Relaxed structures from a DFT study of these cases:
- Si2Cl6 adsorbed on amorphous Si3N4 with 4.3 NH2 and 4.3 NH per nm²
- the reaction N-H* + Si2Cl6 → N-Si(SiCl3)Cl2* + HCl on amorphous Si3N4 with 4.3 NH2 and 4.3 NH per nm²
- the reaction N-H* + Si2Cl6 → N-SiCl3* + SiHCl3 on amorphous Si3N4 with 4.3 NH2 and 4.3 NH per nm²

They can include metastable forms and reference structures, such as a clean host or a free molecule. Learned potentials proposed many of the starting structures, and made any amorphous part.

A slab (H28N46Si31), relaxed in r2SCAN+rVV10 with the first 39 atoms held:
105
Lattice="10.7284 0 0 0.5929 10.8538 0 0 0 30" pbc="T T F"
H 2.188 4.547 6
H 5.754 2.33 6.18
H 10.494 4.26 6.169
H 3.997 7.335 6.398
H 6.981 8.052 6.418
H 3.483 2.948 6.589
H 6.258 10.457 6.727
H 5.228 4.858 6.786
Si 1.007 4.578 6.898
H 1.956 8.568 7.009
H 10.335 1.802 7.178
N 3.734 6.919 7.282
Si 5.192 1.868 7.478
N 3.711 2.662 7.536
N 8.811 6.255 7.483
H 2.967 10.382 7.474
N 5.474 0.144 7.553
H 8.732 0.884 7.606
H 11.187 8.916 7.608
N 0.959 6.191 7.706
Si 7.428 7.49 7.714
N 8.138 0.096 7.828
Si 4.791 5.75 7.882
Si 2.231 7.385 7.867
N 10.335 8.554 8.019
N 1.193 3.546 8.276
Si 10.277 6.88 8.401
N 3.258 10.443 8.433
Si 10.619 2.415 8.501
N 6.178 6.616 8.522
Si 6.696 0.455 8.708
N 6.376 2.136 8.84
Si 2.89 3.427 8.774
Si 9.291 9.658 8.783
Si 8.696 4.95 8.914
N 7.897 8.588 8.904
N 9.094 3.269 8.985
N 3.942 4.813 9.137
N 2.371 7.853 9.543
Si 2.262 0.795 9.617
N 0.54 1.138 9.561
Si 3.485 9.262 9.629
Si 7.499 3.027 9.84
N 9.797 5.968 9.783
N 7.277 4.74 9.897
N 3.079 2.261 9.997
N 4.979 8.625 9.998
Si 6.638 8.917 10.039
Si 6.423 6.199 10.215
N 7.103 10.53 10.345
N 9.649 10.523 10.317
Si 3.923 5.091 10.825
N 3.428 10.559 10.807
Si 10.532 0.269 10.905
Si 1.964 7.063 11.103
N 7.035 7.588 11.097
N 5.012 6.282 11.249
N 2.299 5.338 11.284
Si 10.029 5.745 11.439
N 7.795 2.452 11.458
Si 8.427 10.339 11.509
Si 3.657 2.449 11.622
N 4.644 3.788 11.594
Si 4.7 7.944 11.612
N 0.962 9.672 11.607
N 10.511 4.11 11.788
N 11.108 7.046 11.76
N 3.034 7.985 12.144
N 4.74 1.267 12.246
N 10.506 1.354 12.279
Si 9.449 2.755 12.273
Si 4.375 10.704 12.267
Si 1.428 4.238 12.368
Si 10.635 8.571 12.421
N 8.957 8.86 12.373
Si 6.455 1.771 12.543
H 5.112 4.004 12.47
N 8.736 6.031 12.521
Si 7.915 7.51 12.542
N 2.226 2.709 12.578
N 5.264 9.275 12.583
Si 2.14 9.359 12.834
N 7.39 0.386 12.901
H 8.511 5.299 13.184
Si 1.307 1.4 13.276
N 2.94 10.812 13.317
H 5.751 9.115 13.458
H 7.861 10.667 13.723
N 6.211 2.887 13.821
N 9.062 3.215 13.911
N 0.857 8.803 13.874
N 1.296 4.841 13.999
N 7.022 7.625 14.031
H 0.969 5.798 14.065
H 7.017 3.357 14.211
H 6.375 6.87 14.226
H 9.84 3.738 14.304
H 8.868 2.431 14.523
H 5.477 2.696 14.486
H 2.143 4.75 14.547
H 0.969 8.126 14.615
H 7.608 7.758 14.846
N 1.024 1.752 14.922
H 0.699 2.668 15.188
H 0.643 1.025 15.509

A slab (Cl3H27N46Si32), relaxed in r2SCAN+rVV10 with the first 39 atoms held:
108
Lattice="10.7284 0 0 0.5929 10.8538 0 0 0 30" pbc="T T F"
H 2.188 4.547 6
H 5.754 2.33 6.18
H 10.494 4.26 6.169
H 3.997 7.335 6.398
H 6.981 8.052 6.418
H 3.483 2.948 6.589
H 6.258 10.457 6.727
H 5.228 4.858 6.786
Si 1.007 4.578 6.898
H 1.956 8.568 7.009
H 10.335 1.802 7.178
N 3.734 6.919 7.282
Si 5.192 1.868 7.478
N 3.711 2.662 7.536
N 8.811 6.255 7.483
H 2.967 10.382 7.474
N 5.474 0.144 7.553
H 8.732 0.884 7.606
H 11.187 8.916 7.608
N 0.959 6.191 7.706
Si 7.428 7.49 7.714
N 8.138 0.096 7.828
Si 4.791 5.75 7.882
Si 2.231 7.385 7.867
N 10.335 8.554 8.019
N 1.193 3.546 8.276
Si 10.277 6.88 8.401
N 3.258 10.443 8.433
Si 10.619 2.415 8.501
N 6.178 6.616 8.522
Si 6.696 0.455 8.708
N 6.376 2.136 8.84
Si 2.89 3.427 8.774
Si 9.291 9.658 8.783
Si 8.696 4.95 8.914
N 7.897 8.588 8.904
N 9.094 3.269 8.985
N 3.942 4.813 9.137
N 2.371 7.853 9.543
Si 2.263 0.795 9.615
N 0.54 1.134 9.558
Si 3.486 9.261 9.629
Si 7.498 3.029 9.837
N 9.797 5.968 9.782
N 7.274 4.74 9.892
N 3.075 2.263 10
N 4.98 8.626 10
Si 6.64 8.917 10.04
Si 6.424 6.199 10.215
N 7.103 10.531 10.345
N 9.645 10.517 10.317
Si 3.917 5.095 10.825
N 3.431 10.561 10.807
Si 10.527 0.263 10.894
Si 1.963 7.065 11.105
N 7.037 7.588 11.097
N 5.012 6.282 11.247
N 2.293 5.34 11.282
Si 10.032 5.749 11.439
N 7.796 2.462 11.459
Si 8.425 10.338 11.513
Si 3.651 2.448 11.627
N 4.626 3.793 11.603
Si 4.704 7.943 11.615
N 0.969 9.68 11.612
N 10.517 4.114 11.789
N 11.107 7.052 11.759
N 3.037 7.989 12.144
N 4.747 1.272 12.241
N 10.485 1.36 12.261
Si 9.442 2.775 12.266
Si 4.39 10.705 12.257
Si 1.433 4.243 12.383
Si 10.636 8.576 12.427
N 8.957 8.863 12.376
Si 6.457 1.779 12.543
H 5.101 4.009 12.475
N 8.723 6.024 12.504
Si 7.917 7.511 12.545
N 2.213 2.692 12.587
N 5.271 9.276 12.583
Si 2.147 9.359 12.844
N 7.391 0.394 12.9
Si 1.274 1.366 13.218
H 8.563 5.32 13.215
N 2.957 10.825 13.313
H 5.742 9.11 13.465
H 7.873 10.687 13.732
N 6.213 2.897 13.813
N 9.084 3.245 13.905
N 0.86 8.812 13.87
N 1.325 4.855 14
N 7.039 7.629 14.037
H 1.129 5.844 14.089
H 6.97 3.46 14.167
H 9.838 3.775 14.335
H 6.44 6.853 14.29
H 8.695 2.563 14.542
H 5.457 2.749 14.464
H 2.089 4.605 14.614
H 0.94 8.208 14.673
H 7.605 7.873 14.839
N 0.821 1.567 14.873
H 10.68 2.053 15.045
Cl 3.634 1.917 16.143
Si 1.712 1.2 16.246
Cl 2.471 10.081 16.727
Cl 0.792 2.12 17.824

A slab (Cl3H27N46Si32), relaxed in r2SCAN+rVV10 with the first 39 atoms held:
108
Lattice="10.7284 0 0 0.5929 10.8538 0 0 0 30" pbc="T T F"
H 2.188 4.547 6
H 5.754 2.33 6.18
H 10.494 4.26 6.169
H 3.997 7.335 6.398
H 6.981 8.052 6.418
H 3.483 2.948 6.589
H 6.258 10.457 6.727
H 5.228 4.858 6.786
Si 1.007 4.578 6.898
H 1.956 8.568 7.009
H 10.335 1.802 7.178
N 3.734 6.919 7.282
Si 5.192 1.868 7.478
N 3.711 2.662 7.536
N 8.811 6.255 7.483
H 2.967 10.382 7.474
N 5.474 0.144 7.553
H 8.732 0.884 7.606
H 11.187 8.916 7.608
N 0.959 6.191 7.706
Si 7.428 7.49 7.714
N 8.138 0.096 7.828
Si 4.791 5.75 7.882
Si 2.231 7.385 7.867
N 10.335 8.554 8.019
N 1.193 3.546 8.276
Si 10.277 6.88 8.401
N 3.258 10.443 8.433
Si 10.619 2.415 8.501
N 6.178 6.616 8.522
Si 6.696 0.455 8.708
N 6.376 2.136 8.84
Si 2.89 3.427 8.774
Si 9.291 9.658 8.783
Si 8.696 4.95 8.914
N 7.897 8.588 8.904
N 9.094 3.269 8.985
N 3.942 4.813 9.137
N 2.371 7.853 9.543
Si 2.263 0.795 9.616
N 0.54 1.135 9.559
Si 3.485 9.261 9.63
Si 7.499 3.029 9.838
N 9.797 5.968 9.782
N 7.275 4.74 9.893
N 3.076 2.262 9.999
N 4.98 8.627 9.999
Si 6.639 8.917 10.04
Si 6.424 6.199 10.215
N 7.103 10.531 10.346
N 9.646 10.518 10.316
Si 3.918 5.094 10.825
N 3.43 10.561 10.808
Si 10.528 0.262 10.895
Si 1.964 7.064 11.104
N 7.034 7.589 11.098
N 5.012 6.282 11.246
N 2.294 5.339 11.283
Si 10.032 5.748 11.438
N 7.798 2.461 11.459
Si 8.425 10.338 11.513
Si 3.653 2.447 11.626
N 4.629 3.792 11.602
Si 4.705 7.943 11.614
N 0.97 9.677 11.608
N 10.516 4.113 11.787
N 11.108 7.051 11.758
N 3.038 7.988 12.143
N 4.747 1.272 12.243
N 10.488 1.358 12.264
Si 9.444 2.771 12.267
Si 4.39 10.705 12.259
Si 1.432 4.241 12.38
Si 10.636 8.575 12.424
N 8.957 8.862 12.374
Si 6.458 1.778 12.544
H 5.104 4.007 12.475
N 8.727 6.027 12.508
Si 7.916 7.511 12.545
N 2.213 2.692 12.583
N 5.269 9.276 12.583
Si 2.146 9.357 12.842
N 7.392 0.393 12.9
Si 1.277 1.366 13.22
H 8.551 5.318 13.209
N 2.955 10.823 13.314
H 5.749 9.113 13.463
H 7.878 10.687 13.733
N 6.217 2.902 13.81
N 9.089 3.236 13.907
N 0.858 8.81 13.867
N 1.316 4.848 14
N 7.034 7.63 14.035
H 1.108 5.835 14.089
H 6.99 3.44 14.171
H 9.835 3.787 14.325
H 6.41 6.867 14.269
H 8.739 2.535 14.547
H 5.469 2.748 14.468
H 2.085 4.609 14.612
H 0.937 8.211 14.673
H 7.604 7.84 14.844
N 0.852 1.573 14.883
H 10.773 2.147 15.081
Cl 3.714 1.762 16.113
Si 1.756 1.154 16.235
Cl 2.414 10.028 16.71
Cl 0.916 2.12 17.831

A slab (Cl6H28N46Si33), relaxed in r2SCAN+rVV10 with the first 39 atoms held:
113
Lattice="10.7284 0 0 0.5929 10.8538 0 0 0 30" pbc="T T F"
H 2.188 4.547 6
H 5.754 2.33 6.18
H 10.494 4.261 6.169
H 3.997 7.335 6.398
H 6.981 8.052 6.417
H 3.483 2.948 6.589
H 6.258 10.457 6.727
H 5.228 4.859 6.786
Si 1.007 4.577 6.898
H 1.956 8.568 7.009
H 10.335 1.802 7.178
N 3.734 6.919 7.282
Si 5.192 1.868 7.478
N 3.711 2.662 7.536
N 8.811 6.255 7.483
H 2.967 10.382 7.474
N 5.474 0.144 7.553
H 8.732 0.884 7.606
H 11.187 8.916 7.608
N 0.959 6.191 7.706
Si 7.428 7.49 7.714
N 8.138 0.096 7.828
Si 4.791 5.75 7.882
Si 2.231 7.385 7.867
N 10.335 8.554 8.019
N 1.193 3.546 8.275
Si 10.277 6.88 8.401
N 3.258 10.443 8.433
Si 10.619 2.415 8.501
N 6.178 6.616 8.522
Si 6.697 0.455 8.707
N 6.376 2.136 8.839
Si 2.889 3.427 8.774
Si 9.291 9.658 8.783
Si 8.696 4.95 8.914
N 7.897 8.588 8.904
N 9.094 3.269 8.985
N 3.942 4.813 9.137
N 2.371 7.853 9.543
N 0.545 1.136 9.548
Si 2.27 0.796 9.611
Si 3.483 9.259 9.633
Si 7.496 3.034 9.843
N 9.81 5.951 9.785
N 7.279 4.747 9.9
N 3.074 2.267 10.005
N 4.979 8.633 10
Si 6.636 8.92 10.04
Si 6.419 6.207 10.214
N 7.101 10.534 10.34
N 9.641 10.529 10.31
Si 3.921 5.093 10.824
N 3.434 10.568 10.804
Si 10.53 0.258 10.871
Si 1.966 7.075 11.11
N 7.021 7.596 11.108
N 5.005 6.289 11.224
N 2.303 5.347 11.303
N 7.799 2.489 11.477
Si 10.038 5.764 11.452
Si 8.421 10.341 11.507
Si 3.672 2.456 11.621
N 4.664 3.791 11.594
Si 4.705 7.943 11.62
N 0.975 9.687 11.595
N 11.103 7.076 11.74
N 10.518 4.134 11.868
N 3.035 8.01 12.128
N 4.748 1.271 12.239
N 10.503 1.362 12.239
Si 9.446 2.771 12.288
Si 4.394 10.706 12.253
Si 1.454 4.29 12.428
Si 10.635 8.593 12.414
N 8.958 8.869 12.357
H 4.954 4.09 12.522
N 8.757 6.069 12.546
Si 6.456 1.788 12.563
N 2.237 2.725 12.603
Si 7.899 7.538 12.562
N 5.265 9.281 12.588
Si 2.146 9.36 12.84
N 7.395 0.399 12.89
H 8.353 5.294 13.049
Si 1.306 1.378 13.127
N 2.943 10.844 13.3
H 5.758 9.13 13.464
H 7.883 10.695 13.726
N 6.236 2.782 13.936
N 0.841 8.858 13.865
N 9.149 3.014 13.988
N 1.325 4.946 14.024
N 7.012 7.662 14.035
H 6.705 3.662 14.07
H 6.227 7.045 14.221
H 0.363 5.155 14.262
H 8.374 2.536 14.432
H 5.326 2.811 14.377
H 9.27 3.929 14.403
Cl 4.219 5.466 14.363
H 0.904 8.228 14.651
N 0.707 1.601 14.844
H 10.563 2.186 14.802
H 7.574 7.733 14.874
H 0.473 0.68 15.22
H 1.395 2.043 15.467
Si 2.263 5.01 15.466
Cl 3.751 8.443 15.868
Cl 3.17 3.229 16.192
Cl 0.415 4.6 16.717
Si 2.634 6.95 16.765
Cl 0.904 7.928 17.304
Cl 3.619 6.388 18.461

A slab (H28N46Si31), relaxed in r2SCAN+rVV10 with the first 39 atoms held:
105
Lattice="10.7284 0 0 0.5929 10.8538 0 0 0 30" pbc="T T F"
H 2.188 4.547 6
H 5.754 2.33 6.18
H 10.494 4.261 6.169
H 3.997 7.335 6.398
H 6.981 8.052 6.417
H 3.483 2.948 6.589
H 6.258 10.457 6.727
H 5.228 4.859 6.786
Si 1.007 4.577 6.898
H 1.956 8.568 7.009
H 10.335 1.802 7.178
N 3.734 6.919 7.282
Si 5.192 1.868 7.478
N 3.711 2.662 7.536
N 8.811 6.255 7.483
H 2.967 10.382 7.474
N 5.474 0.144 7.553
H 8.732 0.884 7.606
H 11.187 8.916 7.608
N 0.959 6.191 7.706
Si 7.428 7.49 7.714
N 8.138 0.096 7.828
Si 4.791 5.75 7.882
Si 2.231 7.385 7.867
N 10.335 8.554 8.019
N 1.193 3.546 8.275
Si 10.277 6.88 8.401
N 3.258 10.443 8.433
Si 10.619 2.415 8.501
N 6.178 6.616 8.522
Si 6.697 0.455 8.707
N 6.376 2.136 8.839
Si 2.889 3.427 8.774
Si 9.291 9.658 8.783
Si 8.696 4.95 8.914
N 7.897 8.588 8.904
N 9.094 3.269 8.985
N 3.942 4.813 9.137
N 2.371 7.853 9.543
Si 2.26 0.795 9.616
N 0.538 1.137 9.561
Si 3.485 9.261 9.629
Si 7.496 3.029 9.838
N 9.803 5.96 9.787
N 7.274 4.74 9.892
N 3.076 2.261 9.996
N 4.979 8.625 9.999
Si 6.638 8.917 10.039
Si 6.423 6.199 10.216
N 7.101 10.53 10.344
N 9.643 10.519 10.316
Si 3.916 5.099 10.822
N 3.424 10.559 10.807
Si 10.523 0.268 10.897
Si 1.962 7.07 11.101
N 7.038 7.588 11.096
N 5.012 6.284 11.249
N 2.29 5.347 11.266
N 7.787 2.46 11.458
Si 10.041 5.742 11.45
Si 8.422 10.338 11.51
Si 3.651 2.448 11.621
N 4.629 3.793 11.597
Si 4.699 7.944 11.615
N 0.963 9.683 11.612
N 10.531 4.113 11.832
N 11.108 7.057 11.759
N 3.032 7.994 12.142
N 4.74 1.269 12.238
N 10.478 1.355 12.268
Si 9.434 2.775 12.274
Si 4.377 10.705 12.261
Si 1.469 4.262 12.397
Si 10.635 8.577 12.423
N 8.956 8.863 12.376
Si 6.447 1.775 12.541
H 5.076 4.029 12.476
N 8.73 6.024 12.514
Si 7.918 7.507 12.541
N 2.222 2.693 12.581
N 5.263 9.277 12.585
Si 2.144 9.367 12.839
N 7.383 0.391 12.898
Si 1.267 1.396 13.225
H 8.583 5.321 13.23
N 2.944 10.831 13.316
H 5.763 9.121 13.453
H 7.845 10.671 13.719
N 6.191 2.85 13.845
N 9.002 3.203 13.906
N 0.858 8.814 13.877
N 1.62 4.979 13.954
N 7.027 7.631 14.031
H 1.311 5.933 14.067
H 6.895 3.482 14.189
H 6.365 6.89 14.228
H 8.552 2.449 14.414
H 5.345 2.808 14.387
H 9.846 3.434 14.422
H 0.963 8.147 14.627
N 0.775 1.816 14.833
H 1.373 4.409 14.751
H 7.615 7.756 14.845
H 10.705 1.279 15.151
H 1.52 1.679 15.506
